Computed properties of CsScOS (Pmm2)

CsScOS was modelled from CsInOS (Pmm2; itself a randomly generated crystal) by replacing In by Sc.

PBE: plane-wave DFT (Quantum ESPRESSO), gave the structure
MACE-MPA-0: machine-learned potential, relaxed for itself

Computing times, on virtual CPUs of a shared server
Method | k-points | One run
PBE (Quantum ESPRESSO) | 10×9×5 | 2.2 min on 2 CPUs
MACE-MPA-0 | n/a | under 1 s on 1 CPU
One run is the wall time to compute the 4-atom cell from scratch, at fixed geometry with those k-points, plus any analysis of its bands, orbitals and charges, which differs between methods.

A machine-learned potential finds that this structure, once disturbed, distorts and gains at least 64 meV per atom. The formation energy's elemental references include the S8 molecule.

Method | Band gap (eV) | Formation energy (eV/atom) | Volume per atom (Å³)
PBE | 1.36 | −1.986 | 27.02
MACE-MPA-0 | n/a | −2.021 | 27.86

In PBE the gap is direct; the valence edge is mainly S p.

At 0 K, MACE-MPA-0 finds it unstable against strain.

The crystal is orthorhombic (Pmm2). Its primitive cell in JSON:
{"lattice_angstrom": [[3.5883, 0.0, 0.0], [0.0, 4.2259, 0.0], [0.0, 0.0, 7.128]], "species": ["O", "S", "Sc", "Cs"], "fractional": [[0.5, 0.0, 0.8432], [0.0, 0.5, 0.1594], [0.0, 0.0, 0.9775], [0.5, 0.5, 0.5498]]}

Sc has 2 O at 2.03 and 2 S at 2.48 Å.